Relaxed structures: Ru(0001) on ZrO2(−111) (baddeleyite structure)

The metal film is strained to fit the substrate, and the learned potential PET-MAD placed it. DFT then relaxed the substrate's upper half and the film's two nearest planes, with the rest of the film rigid.

The substrate's slab alone (24 O and 12 Zr atoms), relaxed in r2SCAN+rVV10:
36
Lattice="6.7546 0 0 3.2547 6.5657 0 0 0 27.8713" pbc="T T F"
O 1.728 1.572 5.5
O 4.702 2.448 5.937
O 3.224 5.801 6.017
Zr 6.711 1.498 6.373
O 6.868 3.634 6.358
Zr 4.855 4.407 6.643
O 6.225 6 6.698
Zr 3.099 1.501 6.938
Zr 8.191 5.115 6.913
O 2.896 3.671 7.44
O 5.1 0.525 7.634
O 1.13 1.45 7.989
O 5.102 4.09 8.623
O 7.905 4.805 9.001
O 3.37 1.708 9.226
Zr 3.125 3.917 9.546
O 3.343 5.962 9.634
Zr 4.875 0.289 9.808
Zr 1.389 0.954 9.969
O 6.174 1.872 10.137
Zr 6.377 3.922 10.245
O 6.173 6.104 10.552
O 1.613 3.013 10.78
O 4.412 3.739 11.163
O 8.396 6.373 11.793
O 1.174 0.722 12.139
O 6.623 4.152 12.352
Zr 8.089 2.703 12.86
Zr 6.431 6.318 12.851
O 3.299 1.82 13.087
Zr 4.667 3.414 13.143
O 2.654 4.186 13.422
Zr 9.572 6.323 13.407
O 6.303 2.013 13.759
O 4.82 5.374 13.851
O 7.8 6.25 14.285

The strained film alone (28 Ru atoms), relaxed in r2SCAN+rVV10:
28
Lattice="6.7546 0 0 3.2547 6.5657 0 0 0 27.8713" pbc="T T F"
Ru 6.543 0.406 16.622
Ru 2.183 1.344 16.622
Ru 4.578 2.282 16.622
Ru 6.973 3.22 16.622
Ru 2.613 4.158 16.622
Ru 5.008 5.096 16.622
Ru 7.403 6.034 16.622
Ru 5.05 0.763 18.667
Ru 7.445 1.701 18.667
Ru 3.085 2.639 18.667
Ru 5.48 3.577 18.667
Ru 7.875 4.515 18.667
Ru 3.515 5.453 18.667
Ru 5.91 6.391 18.667
Ru 6.554 0.413 20.791
Ru 2.194 1.351 20.791
Ru 4.589 2.288 20.791
Ru 6.984 3.226 20.791
Ru 2.624 4.164 20.791
Ru 5.019 5.102 20.791
Ru 7.413 6.04 20.791
Ru 5.1 0.725 22.919
Ru 7.495 1.663 22.919
Ru 3.135 2.601 22.919
Ru 5.53 3.539 22.919
Ru 7.925 4.477 22.919
Ru 3.565 5.415 22.919
Ru 5.96 6.353 22.919
